Relaxed surfaces of Mo2O3 (Ia-3)

Miller indices refer to the conventional cell with roughly a = 9.9 Å. A slab's termination, or an adsorbate's site, needn't be the most stable one. Unless it was free, the lattice is the bulk crystal's, which may come from another functional.

A (111) slab (48 Mo and 72 O atoms), relaxed in r2SCAN+U with the first 40 atoms held:
120
Lattice="14.0334 0 0 7.0163 12.2992 0 0 0 22.4588" pbc="T T F"
O 6.889 10.185 6.207
O 1.665 0.89 6.319
O 12.265 0.786 6.382
O 10.239 9.914 6.443
O 15.46 6.862 6.523
O 3.22 3.841 6.632
O 8.857 7.169 6.561
O 12.137 7.231 6.604
O 14.137 9.862 6.629
O 8.901 0.568 6.651
O 14.371 3.797 6.724
O 17.391 10.43 6.674
Mo 13.732 5.85 6.9
Mo 17.442 5.99 6.924
Mo 15.902 8.853 6.934
Mo 12.129 9.309 6.986
Mo 13.941 11.995 6.961
Mo 19.211 9.387 7.147
Mo 10.239 11.915 7.124
Mo 7.005 12.082 7.094
Mo 12.591 2.72 7.233
Mo 10.5 6.101 7.178
Mo 8.445 9.157 7.19
Mo 1.777 2.575 7.286
Mo 17.746 12.25 7.278
Mo 8.692 2.417 7.401
Mo 7.372 6.137 7.447
Mo 4.918 3.16 7.459
O 6.639 1.846 7.594
O 8.888 4.596 7.592
O 5.418 5.251 7.622
O 12.03 4.641 7.666
O 17.801 7.977 7.675
O 12.065 11.318 7.849
O 3.618 1.516 7.921
O 10.73 2.111 7.931
O 6.656 8.103 7.898
O 8.618 11.117 8.114
O 19.432 11.174 8.147
O 14.057 1.649 8.192
O 13.987 6.062 8.906
O 12.497 8.872 8.959
O 15.607 8.919 8.955
O 1.936 3.052 9.331
O 10.431 6.213 9.25
O 17.28 12.095 9.318
O 17.25 5.641 9.42
O 8.962 8.671 9.385
O 8.557 2.573 9.465
O 5.166 3.109 9.511
O 7.297 5.827 9.489
O 14.418 11.946 9.491
Mo 12.244 5.114 9.737
Mo 17.303 7.768 9.737
Mo 6.707 1.59 9.78
Mo 9.025 4.665 9.764
Mo 5.217 5.225 9.811
Mo 12.629 10.863 9.847
Mo 3.519 1.782 10.014
Mo 10.525 1.793 10.005
Mo 7.027 7.946 9.988
Mo 14.068 7.913 9.991
Mo 14.354 1.967 10.249
Mo 15.48 4.992 10.194
Mo 10.819 8.116 10.176
Mo 8.831 10.641 10.183
Mo 15.865 10.693 10.245
Mo 19.038 11.195 10.216
O 1.862 0.455 10.513
O 17.688 9.65 10.52
O 6.762 10.056 10.479
O 12.486 1.027 10.566
O 13.66 3.918 10.564
O 5.116 7.203 10.574
O 10.841 10.18 10.597
O 5.095 0.503 10.71
O 10.79 3.809 10.684
O 12.477 6.902 11.034
O 15.633 6.973 11.064
O 14.09 9.749 11.102
O 7.033 1.904 11.841
O 8.669 4.723 11.845
O 5.425 4.762 11.891
O 10.302 1.513 12.095
O 3.413 2.056 12.113
O 7.389 7.781 12.076
O 15.987 4.537 12.221
O 10.28 7.879 12.23
O 15.965 11.223 12.35
O 14.407 1.712 12.441
O 8.626 10.623 12.37
O 19.177 11.308 12.404
Mo 6.637 9.746 12.536
Mo 2.116 0.406 12.563
Mo 12.346 1.142 12.614
Mo 5.263 0.99 12.745
Mo 10.335 3.63 12.731
Mo 8.465 0.842 12.848
Mo 8.85 6.524 12.837
Mo 5.591 6.75 12.785
Mo 7.042 3.81 12.903
Mo 3.811 3.969 12.882
Mo 14.111 3.826 13.045
Mo 15.927 6.58 13.046
Mo 12.189 6.957 13.003
Mo 10.571 9.845 13.055
Mo 17.557 9.922 13.103
Mo 14.345 9.971 13.104
O 10.739 5.565 13.332
O 13.817 6.01 13.349
O 13.693 12.059 13.331
O 12.122 3.029 13.366
O 10.827 11.996 13.361
O 3.782 5.998 13.511
O 15.84 8.615 13.485
O 5.25 8.717 13.47
O 12.523 8.822 13.454
O 5.377 2.697 13.683
O 8.813 2.852 13.651
O 7.151 5.706 13.775
